Relaxed structures from a DFT study of a Si dangling bond (backed by three Si) near the interface of HfO2 on Si(001)

They can include metastable forms and reference structures, such as a clean host or a free molecule. Learned potentials proposed many of the starting structures, and made any amorphous part.

A periodic cell (H7Hf78O180Si208, charge +1), relaxed in HSE06:
473
Lattice="10.8885 10.8885 0 -10.8885 10.8885 0 -0.3885 -0.5417 31.6355" pbc="T T T"
O 6.568 9.644 0.039
O -4.301 9.653 0.071
O 1.411 9.402 0.17
O 1.403 20.283 0.168
O 1.221 4.171 0.308
O 1.2 15.037 0.344
Si -3.2 8.419 0.421
Si 7.689 8.443 0.412
Si 0.207 10.49 0.409
Si 0.206 21.381 0.402
Si -5.409 10.791 0.521
Si 5.477 10.803 0.524
Si 2.412 3.075 0.555
Si 2.424 13.966 0.585
Si 0.004 5.211 0.659
Si 2.461 8.268 0.711
Si 5.879 15.862 0.74
Si 0.026 16.123 0.657
Si 2.466 19.158 0.698
Si 7.504 14.09 0.791
Si -5.045 15.912 0.789
Si -3.433 14.208 1.315
Si 1.257 1.331 1.697
Si -1.486 9.473 1.724
Si 9.388 9.504 1.724
Si 1.268 12.211 1.708
Si 3.988 4.115 1.934
Si -4.152 6.811 1.901
Si 6.726 6.862 1.913
Si -6.892 9.551 1.897
Si 3.99 9.558 1.899
Si 4.022 14.996 1.941
Si -1.538 4.061 1.964
Si 1.188 6.779 1.958
Si -4.23 12.186 1.998
Si 6.623 12.273 1.952
Si 1.205 17.676 1.971
Si -1.447 15 2.1
Si -0.121 2.627 3.174
Si -5.554 8.148 3.243
Si -0.197 8.16 3.234
Si -2.745 10.843 3.211
Si -8.287 10.939 3.188
Si 2.594 10.927 3.208
Si 8.091 10.891 3.169
Si -0.062 13.496 3.234
Si -0.195 19.072 3.221
Si -2.803 5.5 3.32
Si 2.621 5.472 3.281
Si 5.317 8.173 3.263
Si -5.598 13.637 3.323
Si 5.261 13.582 3.336
Si 2.642 16.351 3.279
Si -2.822 16.453 3.362
Si 1.239 4.037 4.542
Si 1.205 9.543 4.546
Si -9.673 9.555 4.54
Si -4.219 4.098 4.607
Si -6.929 6.831 4.635
Si 3.95 6.832 4.637
Si -4.165 9.511 4.565
Si 6.718 9.544 4.558
Si -6.947 12.222 4.641
Si -1.455 12.212 4.612
Si 9.416 12.217 4.585
Si 1.272 14.934 4.576
Si -4.21 15.02 4.64
Si -1.461 6.82 4.677
Si 3.914 12.23 4.66
Si -1.439 17.753 4.703
Si -2.846 2.709 5.93
Si -0.088 5.409 5.946
Si -8.325 8.188 5.934
Si 2.558 8.186 5.944
Si -5.541 10.858 5.936
Si 5.332 10.867 5.943
Si -2.839 13.6 5.937
Si -0.132 -0.016 5.954
Si 2.583 2.725 5.961
Si -5.579 5.443 5.978
Si 5.296 5.461 5.996
Si -2.851 8.173 5.983
Si 8.028 8.206 5.985
Si -0.125 10.86 5.976
Si 2.581 13.605 6
Si -0.083 16.305 5.952
Si 1.221 1.352 7.3
Si -1.481 4.066 7.283
Si 3.938 4.079 7.336
Si -4.217 6.81 7.316
Si 1.238 6.788 7.319
Si 6.674 6.826 7.319
Si -6.937 9.518 7.285
Si -1.496 9.519 7.343
Si 3.95 9.518 7.29
Si 9.398 9.535 7.343
Si -4.21 12.239 7.306
Si 1.212 12.241 7.324
Si 6.678 12.24 7.306
Si -1.478 14.963 7.289
Si 3.95 14.969 7.343
Si 1.245 17.685 7.322
Si -2.839 5.437 8.631
Si -8.297 10.879 8.632
Si 2.591 10.876 8.642
Si -2.842 16.333 8.631
Si -0.137 2.715 8.656
Si 2.585 5.436 8.705
Si -0.143 8.137 8.681
Si -5.599 8.152 8.659
Si 5.287 8.157 8.667
Si -2.866 10.879 8.692
Si 8.022 10.885 8.694
Si -5.58 13.59 8.672
Si -0.145 13.605 8.668
Si 5.315 13.59 8.679
Si 2.591 16.327 8.704
Si -0.142 19.033 8.677
Si -1.492 1.37 10.022
Si -4.197 4.095 9.988
Si 1.207 4.059 10.044
Si -6.925 6.795 10.049
Si -1.506 6.767 10.033
Si 3.962 6.793 10.049
Si -9.644 9.517 9.994
Si -4.26 9.509 10.03
Si 1.242 9.513 9.997
Si 6.631 9.512 10.032
Si -6.971 12.225 10.016
Si 3.92 12.225 10.019
Si -1.5 12.256 10.027
Si -4.202 14.985 9.983
Si 1.209 14.951 10.044
Si -1.503 17.66 10.031
Si -0.108 0.001 11.341
Si -0.11 10.888 11.342
Si 2.564 2.684 11.397
Si -2.844 2.761 11.354
Si -5.56 5.406 11.383
Si -0.146 5.418 11.413
Si 5.326 5.405 11.383
Si -2.921 8.098 11.362
Si 7.968 8.1 11.362
Si -8.304 8.163 11.373
Si 2.583 8.161 11.374
Si -5.64 10.863 11.388
Si 5.25 10.865 11.391
Si 2.565 13.573 11.397
Si -2.852 13.65 11.353
Si -0.145 16.309 11.412
Si -1.516 9.501 12.583
Si 9.374 9.503 12.583
Si -4.291 12.327 12.625
Si 6.602 12.327 12.625
Si 3.955 4.038 12.719
Si 1.261 6.776 12.726
Si 3.957 14.927 12.718
Si 1.262 17.667 12.724
Si 1.212 1.332 12.791
Si -1.504 4.069 12.797
Si -4.244 6.739 12.804
Si 6.644 6.738 12.802
Si -6.989 9.497 12.79
Si 3.899 9.496 12.79
Si 1.211 12.221 12.79
Si -1.506 14.958 12.793
Si -2.891 10.936 13.8
Si 7.999 10.935 13.801
Si -0.186 8.152 13.95
Si -0.185 19.042 13.949
Si 2.658 5.411 14.09
Si -5.657 8.087 14.134
Si 5.231 8.087 14.134
Si -5.608 13.588 14.128
Si 5.283 13.589 14.127
Si 2.659 16.3 14.088
Si -0.115 2.728 14.165
Si -2.88 5.375 14.202
Si -8.336 10.864 14.19
Si 2.553 10.864 14.189
Si -0.116 13.617 14.163
Si -2.881 16.263 14.2
Si -4.207 9.601 15.14
Si 6.682 9.6 15.14
Si -1.641 1.324 15.288
Si -1.642 12.213 15.287
Si -1.414 6.776 15.397
Si -9.762 9.424 15.417
Si 1.126 9.424 15.417
Si -1.414 17.665 15.394
Si 1.314 4.097 15.507
Si 3.969 12.2 15.549
Si 1.314 14.985 15.504
Si -4.287 4.029 15.592
Si -6.956 6.723 15.62
Si 3.931 6.723 15.62
Si -6.921 12.2 15.551
Si -4.287 14.917 15.591
Si -2.781 8.347 16.419
Si 8.108 8.346 16.419
Si -0.566 10.597 16.543
Si 10.323 10.596 16.542
Si 1.99 7.618 16.634
Si 1.99 18.505 16.633
Si 0.336 5.87 16.702
Si -5.338 10.878 16.737
Si 5.551 10.877 16.737
Si 0.336 16.758 16.697
Si -3.206 13.18 16.764
Si 7.682 13.179 16.765
Si 2.911 2.966 16.881
Si 2.911 13.854 16.879
Si 5.142 5.201 17.09
Si 5.143 16.089 17.091
O -1.715 9.487 17.185
O 9.174 9.487 17.185
O -3.911 7.659 17.318
O 6.979 7.659 17.32
O -4.252 12 17.302
O 6.637 11.998 17.301
O 4.03 4.019 17.553
O 4.03 14.907 17.552
O -0.308 0.419 18.005
H -2.511 2.828 17.958
H 2.185 8.049 18.035
O -5.896 9.904 17.951
O 4.993 9.903 17.951
O -0.308 11.306 18.006
H -2.51 13.718 17.957
H 2.184 18.934 18.035
O -0.033 5.42 18.206
O -0.036 16.307 18.2
O 2.35 2.324 18.276
O 2.348 13.208 18.271
O -5.159 5.755 18.515
O 5.729 5.755 18.515
Hf -4.924 7.996 19.021
Hf 5.962 7.996 19.021
Hf -1.674 10.223 19.287
Hf 9.214 10.223 19.285
Hf 0.98 1.391 19.438
O -3.182 8.973 19.404
O 7.703 8.976 19.405
Hf 0.982 12.279 19.437
O -9.233 10.29 19.521
O 1.656 10.29 19.525
O -6.996 7.884 19.56
O 3.892 7.885 19.562
Hf -7.231 9.989 19.69
Hf 3.659 9.991 19.693
O -0.33 2.831 19.767
O -2.324 6.143 19.847
O -0.33 13.719 19.768
O -2.327 17.032 19.843
Hf -0.791 4.85 19.943
O -2.824 11.767 19.873
O 8.066 11.767 19.875
O -6.586 11.941 19.943
O 4.309 11.94 19.94
Hf -0.796 15.738 19.936
O -4.945 13.892 20.03
O 5.95 13.892 20.03
Hf 3.923 14.049 20.196
Hf -6.973 14.052 20.194
O -0.793 8.741 20.29
O -0.796 19.629 20.287
Hf -4.08 4.949 20.434
Hf -4.083 15.839 20.433
O 2.457 4.554 20.48
O 2.461 15.439 20.475
O -2.403 3.767 20.625
O -5.421 9.719 20.605
O 5.466 9.716 20.61
O -2.407 14.655 20.619
O -4.386 7.122 20.732
O 6.5 7.119 20.729
O -0.417 0.372 20.757
O -0.417 11.261 20.759
Hf -4.665 11.776 20.761
Hf 6.227 11.769 20.766
O 2.066 1.969 21.049
O 4.789 5.052 21.037
O 2.068 12.855 21.049
O 4.792 15.938 21.037
Hf 3.31 6.605 21.12
Hf 3.31 17.489 21.113
Hf -2.519 7.837 21.158
Hf -2.524 18.727 21.156
Hf -1.701 12.893 21.349
Hf -1.7 2.004 21.352
Hf -10.059 9.564 21.45
O 0.316 5.266 21.531
Hf 0.832 9.567 21.455
O 0.314 16.152 21.52
O 1.49 7.635 21.569
O -7.972 10.067 21.615
O 2.919 10.068 21.618
O 1.489 18.52 21.561
O -3.301 9.883 21.888
O 7.581 9.888 21.891
O -3.593 12.817 22.165
O 7.296 12.815 22.167
O -6.873 13.768 22.229
O 4.022 13.76 22.229
Hf 1.634 3.8 22.27
O -6.499 7.656 22.301
O 4.392 7.658 22.308
Hf 1.631 14.684 22.262
O -1.779 6.343 22.416
O -1.784 17.229 22.41
O -0.248 2.808 22.541
O -4.014 4.941 22.48
O -0.251 13.695 22.54
O -4.018 15.826 22.48
O -5.663 11.357 22.628
O 5.225 11.352 22.634
Hf -5.214 9.087 22.726
Hf 5.67 9.094 22.739
Hf -7.707 11.757 22.709
Hf 3.18 11.754 22.718
O -0.741 8.724 22.831
O -0.745 19.608 22.826
O 3.011 5.429 22.921
O 3.012 16.309 22.916
Hf 0.129 6.754 22.989
Hf 0.125 17.637 22.98
O -3.498 7.954 23.243
O 7.388 7.956 23.241
Hf -5.897 15.411 23.208
Hf 4.997 15.404 23.207
O -9.857 10.605 23.256
O 1.04 10.61 23.259
O -1.694 11.642 23.394
O 9.199 11.64 23.389
O 2.009 2.236 23.656
Hf -2.3 9.741 23.703
Hf 8.589 9.742 23.701
O 2.007 13.128 23.654
O 0.837 5.034 24.049
Hf -3.087 6.001 24.011
O 0.832 15.914 24.036
Hf -3.09 16.89 24.007
Hf 0.181 1.465 24.067
Hf -4.136 12.374 24.069
Hf 0.181 12.35 24.065
Hf 6.755 12.372 24.073
O 1.605 7.709 24.338
O 1.599 18.585 24.326
O -4.264 10.35 24.429
O 6.629 10.349 24.437
O -4.916 14.131 24.384
O 5.985 14.133 24.38
O -5.19 5.977 24.504
O 5.698 5.982 24.506
O -7.611 10.619 24.455
O 3.281 10.623 24.47
O -5.94 8.553 24.726
O 4.944 8.561 24.745
O -0.989 6.642 24.832
O -0.992 17.521 24.825
Hf 2.589 5.973 24.933
Hf 2.585 16.847 24.919
O 3.638 4.224 25.072
O 3.64 15.101 25.072
O -2.37 4.41 25.201
Hf -9.274 9.566 25.193
Hf 1.626 9.571 25.22
O -2.379 15.291 25.197
O 0.207 2.841 25.523
O 0.209 13.724 25.523
O -5.794 12.223 25.569
O 5.096 12.229 25.578
O -2.074 9.592 25.694
O 8.82 9.589 25.69
Hf -0.417 15.663 25.743
Hf -0.41 4.786 25.754
Hf -6.099 10.256 25.821
Hf 4.787 10.264 25.849
O -10.177 11.281 25.774
O 0.706 11.279 25.776
O -2.938 12.387 25.757
O 7.96 12.391 25.751
O -3.278 7.011 25.857
O -3.273 17.899 25.852
Hf -5.255 7.232 26.097
Hf 5.643 7.236 26.104
Hf -6.551 13.865 26.394
Hf 4.336 13.866 26.411
O 1.383 5.619 26.528
O -7.272 6.777 26.485
O 3.631 6.78 26.504
O 1.373 16.481 26.512
Hf -1.505 18.639 26.549
Hf -1.509 7.756 26.556
O 0.306 8.714 26.706
O -7.843 9.409 26.69
O 3.047 9.441 26.729
O 0.308 19.598 26.69
Hf -3.131 3.285 26.833
Hf -3.13 14.167 26.831
O -4.992 15.064 26.896
O 5.892 15.063 26.894
O -4.711 9.172 27.032
O 6.191 9.172 27.039
Hf 0.447 1.811 27.336
O 2.462 2.683 27.33
O -1.148 3.367 27.342
Hf -2.899 10.76 27.287
Hf 7.985 10.759 27.281
Hf 0.45 12.694 27.34
O 2.466 13.558 27.344
O -1.148 14.252 27.338
O -1.012 5.975 27.502
O -1.008 16.857 27.5
O -1.088 0.465 27.852
O -6.461 11.187 27.89
O 4.467 11.194 27.925
O -1.088 11.357 27.858
O -3.803 12.599 28.022
O 7.097 12.594 28.01
Hf 2.271 6.598 28.104
O -4.871 6.74 28.145
O 6.052 6.727 28.149
Hf 2.242 17.458 28.076
O -2.017 8.881 28.207
O 8.876 8.871 28.202
O -9.482 11.064 28.521
O 1.408 11.073 28.53
Hf -7.844 9.844 28.628
O -3.1 4.335 28.718
Hf -0.106 9.698 28.681
Hf 3.079 9.881 28.686
O -6.212 13.822 28.726
O -3.09 15.206 28.725
O 3.616 16.143 28.702
Hf -0.121 20.586 28.674
O 3.637 5.278 28.766
O 4.693 13.821 28.758
Hf -5.085 4.87 28.88
O 1.626 8.405 28.942
Hf -5.077 15.748 28.875
O 1.614 19.27 28.923
Hf -0.852 4.597 29.014
Hf -0.857 15.476 29.011
O 0.485 2.937 29.082
O 6.943 10.446 29.14
O -3.962 10.451 29.134
O 0.48 13.822 29.086
Hf 2.456 3.583 29.16
O 1.153 5.314 29.17
Hf -4.51 8.494 29.17
Hf 6.378 8.492 29.176
Hf -5.323 12.016 29.212
Hf 2.457 14.462 29.17
O 1.145 16.194 29.185
Hf 5.617 12.037 29.26
O 4.422 8.582 29.36
O -6.456 8.651 29.402
O -3.4 7.413 30.521
O 7.495 7.405 30.524
O -0.659 10.215 30.53
O 10.231 10.212 30.523
O -8.14 13.306 30.748
O -5.497 4.828 30.811
O 4.624 11.046 30.797
O -6.203 11.12 30.844
O 2.739 13.311 30.767
O -5.375 15.565 30.83
O -1.11 5.092 30.921
O -1.126 15.952 30.933
H 7.332 13.18 30.963
H 2.72 7.043 31.193
H 2.719 17.932 31.18

A periodic cell (H7Hf78O180Si208, net moment 1 μB), relaxed in HSE06:
473
Lattice="10.8885 10.8885 0 -10.8885 10.8885 0 -0.3885 -0.5417 31.6355" pbc="T T T"
O 1.343 9.354 0.182
O 1.338 20.238 0.184
O 1.187 4.133 0.303
O 1.18 15.021 0.316
Si -3.25 8.382 0.391
Si 7.645 8.397 0.399
Si 0.171 10.479 0.404
Si -5.53 10.699 0.439
Si 5.378 10.724 0.448
Si 0.169 21.367 0.407
Si 2.406 3.067 0.551
Si 2.404 13.959 0.559
Si -0.016 5.183 0.66
Si 2.402 8.224 0.707
Si -5.058 15.874 0.722
Si 5.837 15.853 0.736
Si -0.025 16.07 0.671
Si 2.391 19.103 0.709
Si -3.452 14.081 0.775
Si 7.45 14.069 0.768
Si 1.239 1.31 1.686
Si -1.554 9.474 1.692
Si 9.336 9.484 1.704
Si 1.238 12.198 1.687
Si -4.336 12.206 1.837
Si -1.578 4.029 1.94
Si 3.98 4.105 1.921
Si -4.188 6.791 1.9
Si 6.701 6.801 1.898
Si -6.96 9.494 1.892
Si 3.937 9.509 1.888
Si 6.542 12.228 1.871
Si -1.595 14.907 1.944
Si 3.977 14.988 1.937
Si 1.146 6.744 1.971
Si 1.139 17.629 1.982
Si -2.86 10.863 3.116
Si 8.024 10.87 3.127
Si -0.153 2.602 3.154
Si -5.6 8.119 3.236
Si -0.256 8.149 3.204
Si 5.289 8.127 3.235
Si -8.333 10.904 3.183
Si 2.554 10.905 3.187
Si -0.156 13.49 3.154
Si -0.255 19.045 3.211
Si 2.595 5.44 3.273
Si -2.835 5.472 3.304
Si 5.22 13.549 3.299
Si -5.648 13.559 3.268
Si 2.592 16.328 3.282
Si -2.837 16.369 3.302
Si 1.201 4.014 4.529
Si -4.216 9.512 4.526
Si 1.16 9.521 4.52
Si 6.672 9.515 4.532
Si -1.527 12.189 4.545
Si 9.364 12.192 4.549
Si 1.196 14.901 4.533
Si 1.163 20.412 4.524
Si 3.918 6.804 4.624
Si -6.999 12.207 4.618
Si 3.876 12.205 4.637
Si -4.251 14.955 4.572
Si 6.632 14.953 4.579
Si 3.917 17.692 4.63
Si -1.501 6.804 4.659
Si -1.501 17.699 4.662
Si 2.536 2.695 5.949
Si -0.123 5.395 5.927
Si -2.898 8.168 5.949
Si 2.521 8.166 5.92
Si -5.589 10.845 5.914
Si -0.185 10.846 5.927
Si 5.295 10.844 5.922
Si 10.706 10.849 5.93
Si -2.88 13.576 5.905
Si 8.009 13.576 5.909
Si -0.127 16.285 5.928
Si 2.522 19.057 5.923
Si 5.274 5.412 5.952
Si 7.989 8.17 5.952
Si 2.525 13.584 5.96
Si 5.273 16.302 5.957
Si 1.172 1.33 7.284
Si -1.515 4.049 7.263
Si 3.905 4.054 7.309
Si -4.253 6.794 7.289
Si 1.207 6.771 7.302
Si 6.635 6.792 7.287
Si -6.973 9.501 7.267
Si -1.534 9.502 7.314
Si 3.913 9.497 7.27
Si 9.355 9.504 7.316
Si -4.244 12.218 7.282
Si 1.163 12.216 7.289
Si 6.644 12.217 7.285
Si -1.517 14.937 7.263
Si 3.903 14.942 7.313
Si 1.206 17.66 7.303
Si -0.173 2.699 8.642
Si -2.872 5.425 8.608
Si -5.632 8.134 8.64
Si 5.255 8.132 8.641
Si -8.334 10.862 8.615
Si 2.552 10.861 8.616
Si -0.178 13.587 8.645
Si -2.873 16.313 8.608
Si 2.559 5.417 8.682
Si -0.175 8.125 8.657
Si -2.898 10.862 8.671
Si 7.991 10.863 8.673
Si -5.61 13.571 8.652
Si 5.278 13.572 8.654
Si 2.558 16.307 8.685
Si -0.175 19.014 8.658
Si -1.525 1.351 10.007
Si 1.18 4.043 10.025
Si -4.23 4.08 9.965
Si -6.954 6.776 10.032
Si -1.533 6.753 10.013
Si 3.934 6.774 10.032
Si -9.675 9.499 9.978
Si -4.287 9.49 10.011
Si 1.212 9.498 9.979
Si 6.6 9.489 10.011
Si -7 12.208 9.998
Si -1.528 12.239 10.008
Si 3.887 12.207 9.998
Si 1.179 14.931 10.025
Si -4.23 14.968 9.965
Si -1.534 17.641 10.013
Si -0.133 -0.013 11.328
Si -2.873 2.749 11.336
Si -2.944 8.086 11.347
Si 7.945 8.086 11.347
Si -0.134 10.876 11.328
Si -2.874 13.637 11.338
Si 2.542 2.671 11.382
Si -5.584 5.393 11.369
Si -0.168 5.407 11.396
Si 5.304 5.392 11.369
Si -8.328 8.15 11.358
Si 2.56 8.149 11.358
Si 5.225 10.85 11.371
Si -5.663 10.85 11.371
Si 2.541 13.56 11.382
Si -0.169 16.295 11.396
Si -1.537 9.488 12.573
Si 9.352 9.488 12.573
Si -4.309 12.313 12.613
Si 6.58 12.313 12.611
Si 3.935 4.025 12.707
Si 1.24 6.765 12.712
Si 3.934 14.913 12.706
Si 1.24 17.654 12.711
Si 1.192 1.319 12.778
Si -1.526 4.057 12.781
Si -4.264 6.727 12.79
Si 6.625 6.727 12.79
Si -7.009 9.484 12.777
Si 3.879 9.484 12.777
Si 1.191 12.208 12.778
Si -1.527 14.946 12.781
Si -2.905 10.927 13.794
Si 7.983 10.927 13.793
Si -0.201 8.144 13.942
Si -0.201 19.032 13.942
Si 2.642 5.403 14.078
Si -5.67 8.081 14.125
Si 5.217 8.08 14.125
Si -5.621 13.58 14.116
Si 5.267 13.58 14.115
Si 2.642 16.292 14.077
Si -0.13 2.721 14.153
Si -2.894 5.37 14.191
Si -8.35 10.855 14.18
Si 2.538 10.855 14.179
Si -0.131 13.609 14.153
Si -2.894 16.258 14.191
Si -4.216 9.592 15.138
Si 6.672 9.592 15.136
Si -1.65 1.315 15.281
Si -1.65 12.204 15.282
Si -1.426 6.769 15.393
Si -9.775 9.415 15.411
Si 1.113 9.416 15.411
Si -1.426 17.656 15.393
Si 1.302 4.09 15.497
Si -6.93 12.191 15.541
Si 3.958 12.191 15.541
Si 1.302 14.978 15.497
Si -4.3 4.024 15.581
Si -6.969 6.713 15.61
Si 3.92 6.714 15.61
Si -4.3 14.913 15.581
Si -2.782 8.347 16.421
Si 8.106 8.347 16.42
Si -0.57 10.596 16.549
Si 10.319 10.595 16.547
Si 1.982 7.61 16.628
Si 1.982 18.498 16.629
Si 0.328 5.862 16.698
Si -5.343 10.875 16.734
Si 5.545 10.874 16.733
Si 0.328 16.75 16.699
Si -3.214 13.179 16.755
Si 7.675 13.178 16.754
Si 2.905 2.961 16.87
Si 2.905 13.849 16.87
Si 5.136 5.199 17.088
Si 5.135 16.087 17.088
O -1.719 9.487 17.189
O 9.17 9.487 17.188
O -3.91 7.66 17.323
O 6.978 7.661 17.323
O -4.258 11.999 17.294
O 6.63 11.999 17.293
O 4.024 4.013 17.541
O 4.023 14.903 17.54
H -2.517 2.829 17.946
H -2.518 13.719 17.947
O -0.301 0.412 18.01
H 2.187 8.038 18.029
O -5.892 9.906 17.955
O 4.995 9.906 17.953
O -0.302 11.302 18.012
H 2.189 18.926 18.029
O -0.035 5.414 18.204
O -0.034 16.302 18.206
O 2.337 2.312 18.255
O 2.336 13.202 18.255
O -5.167 5.755 18.511
O 5.722 5.755 18.512
Hf -4.915 8 19.028
Hf 5.974 8 19.029
Hf -1.665 10.231 19.302
Hf 9.224 10.228 19.3
Hf 0.995 1.397 19.448
O -3.172 8.977 19.408
O 7.719 8.974 19.408
Hf 0.995 12.286 19.449
O -9.213 10.301 19.537
O 1.674 10.301 19.536
O -6.98 7.901 19.574
O 3.908 7.9 19.572
Hf -7.208 10.008 19.707
Hf 3.679 10.007 19.705
O -0.317 2.836 19.777
O -0.316 13.726 19.78
O -2.309 6.145 19.857
O -2.808 11.781 19.889
O 8.08 11.778 19.886
O -6.559 11.958 19.944
O 4.328 11.958 19.943
O -2.309 17.032 19.859
Hf -0.775 4.855 19.956
O 5.969 13.903 20.05
Hf -0.773 15.743 19.959
O -4.918 13.902 20.053
Hf -6.948 14.064 20.221
Hf 3.94 14.065 20.223
O -0.783 8.753 20.307
O -0.781 19.639 20.308
O 2.484 4.57 20.487
Hf -4.059 4.955 20.453
O 2.484 15.458 20.49
Hf -4.058 15.843 20.456
O -2.383 3.774 20.646
O -5.398 9.736 20.62
O 5.49 9.734 20.616
O -4.372 7.119 20.729
O 6.517 7.119 20.731
O -2.381 14.662 20.651
O -0.401 0.38 20.767
O -0.402 11.27 20.77
Hf -4.644 11.789 20.785
Hf 6.244 11.788 20.78
O 2.087 1.985 21.053
O 4.815 5.064 21.056
Hf 3.337 6.625 21.135
O 2.088 12.874 21.055
O 4.815 15.952 21.057
Hf 3.339 17.515 21.139
Hf -2.512 7.851 21.169
Hf -2.511 18.736 21.17
Hf -1.678 2.009 21.372
Hf -1.678 12.898 21.377
O 0.339 5.281 21.537
Hf -10.035 9.584 21.472
Hf 0.853 9.585 21.473
O 0.34 16.169 21.541
O 1.517 7.652 21.575
O -7.945 10.079 21.629
O 2.942 10.08 21.628
O 1.518 18.539 21.578
O -3.269 9.895 21.893
O 7.618 9.892 21.891
O -3.57 12.821 22.198
O 7.317 12.821 22.19
O -6.856 13.782 22.245
O 4.036 13.781 22.247
Hf 1.657 3.818 22.28
O -6.465 7.678 22.326
O 4.422 7.677 22.322
Hf 1.659 14.707 22.284
O -1.75 6.364 22.423
O -1.75 17.25 22.427
O -3.988 4.946 22.499
O -3.989 15.831 22.502
O -0.224 2.825 22.551
O -5.651 11.367 22.648
O 5.239 11.365 22.644
O -0.223 13.713 22.555
Hf -7.699 11.76 22.742
Hf 3.191 11.761 22.74
Hf -5.189 9.122 22.759
Hf 5.7 9.118 22.755
O 3.035 5.45 22.93
O -0.699 8.747 22.852
O 3.035 16.339 22.934
O -0.699 19.633 22.853
Hf 0.158 6.775 22.997
Hf 0.159 17.662 23.001
O -3.473 7.968 23.242
O 7.416 7.965 23.243
Hf -5.877 15.431 23.225
Hf 5.014 15.432 23.227
O -9.805 10.655 23.256
O 1.082 10.654 23.259
O -1.652 11.656 23.405
O 9.237 11.653 23.394
O 2.034 2.266 23.671
Hf -2.269 9.76 23.718
Hf 8.619 9.76 23.715
O 2.036 13.154 23.674
Hf -3.047 6.016 24.023
Hf -3.047 16.9 24.027
Hf 0.21 1.487 24.084
O 0.866 5.055 24.058
Hf -4.114 12.382 24.108
Hf 0.212 12.376 24.089
Hf 6.773 12.384 24.1
O 0.867 15.942 24.064
O 1.634 7.74 24.343
O 1.634 18.627 24.348
O -4.211 10.362 24.424
O 6.676 10.363 24.425
O -4.942 14.129 24.407
O 5.962 14.136 24.406
O -5.146 5.997 24.519
O 5.742 5.995 24.521
O -7.578 10.642 24.493
O 3.312 10.64 24.489
O -0.951 6.658 24.841
O -5.909 8.595 24.762
O 4.98 8.592 24.757
O -0.952 17.543 24.845
Hf 2.614 6.007 24.945
Hf 2.613 16.893 24.952
O 3.667 4.263 25.085
O 3.67 15.15 25.088
O -2.336 4.424 25.224
O -2.338 15.31 25.235
Hf -9.224 9.59 25.265
Hf 1.666 9.59 25.26
O 0.254 2.865 25.541
O 0.251 13.753 25.547
O -5.751 12.22 25.619
O 5.133 12.225 25.603
O -2.029 9.617 25.71
O 8.863 9.615 25.704
Hf -0.368 4.809 25.77
O -3.227 7.051 25.844
O -10.153 11.3 25.788
O 0.742 11.301 25.792
O -2.908 12.406 25.782
O 7.989 12.407 25.765
Hf -0.367 15.698 25.778
O -3.229 17.94 25.844
Hf -6.102 10.273 25.904
Hf 4.793 10.275 25.894
Hf -5.202 7.258 26.106
Hf 5.685 7.259 26.105
Hf -6.492 13.901 26.39
Hf 4.395 13.897 26.394
O 1.417 5.668 26.545
O -7.222 6.839 26.489
O 3.664 6.84 26.486
Hf -1.466 7.778 26.57
O 1.42 16.56 26.554
Hf -1.467 18.666 26.571
O 0.354 8.725 26.725
O 0.349 19.616 26.728
O -7.831 9.502 26.786
O 3.065 9.498 26.78
Hf -3.072 3.288 26.863
O -4.934 4.176 26.909
Hf -3.07 14.173 26.882
O -4.931 15.061 26.912
O -4.66 9.19 27.059
O 6.233 9.193 27.051
O 2.532 2.696 27.342
Hf -2.86 10.752 27.33
Hf 8.028 10.756 27.314
O 2.53 13.588 27.345
Hf 0.499 1.83 27.358
O -1.093 3.393 27.361
Hf 0.502 12.72 27.363
O -1.09 14.284 27.372
O -0.979 5.997 27.514
O -0.982 16.887 27.519
O -1.05 0.5 27.862
O 4.517 11.201 27.947
O -1.046 11.389 27.866
O -6.374 11.197 27.962
O 7.126 12.586 28.032
O -4.764 6.725 28.121
Hf 2.346 6.657 28.115
O 6.124 6.729 28.121
O -3.756 12.583 28.061
Hf 2.357 17.556 28.125
O -1.964 8.91 28.215
O 8.914 8.907 28.213
O -9.442 11.109 28.55
O 1.453 11.11 28.552
O -3.047 4.322 28.745
O 3.69 5.275 28.664
Hf -0.051 9.727 28.689
O 3.696 16.169 28.68
Hf -0.058 20.615 28.691
Hf -7.759 9.932 28.81
Hf 3.138 9.927 28.794
O -6.136 13.831 28.789
O 4.75 13.831 28.779
O -3.052 15.211 28.76
Hf -5.02 4.878 28.894
Hf -5.024 15.77 28.897
Hf -0.776 4.629 29.025
O -9.24 8.462 28.992
O 1.66 8.458 28.984
Hf -0.769 15.523 29.033
O 0.552 2.979 29.084
O 0.556 13.871 29.091
Hf 2.527 3.612 29.16
O 1.224 5.361 29.186
O -6.518 8.43 29.243
Hf -4.537 8.473 29.185
Hf 6.377 8.479 29.181
O -3.945 10.429 29.196
O 6.954 10.439 29.184
Hf 2.529 14.507 29.164
O 1.228 16.255 29.19
O 4.4 8.461 29.261
Hf -5.236 12.044 29.296
Hf 5.657 12.046 29.28
O -3.406 7.364 30.501
O 7.495 7.378 30.509
O -0.651 10.238 30.522
O 10.232 10.238 30.525
O -6.452 10.844 30.66
O 4.468 10.882 30.672
O -5.508 4.843 30.813
O -8.115 13.318 30.755
O 2.775 13.335 30.764
O -5.535 15.782 30.81
O -1.099 5.106 30.921
H 7.275 13.187 30.926
O -1.094 16.001 30.928
H 2.666 7.009 31.187
H 2.655 17.887 31.189
O -4.806 9.009 31.6
O 6.104 9.035 31.612
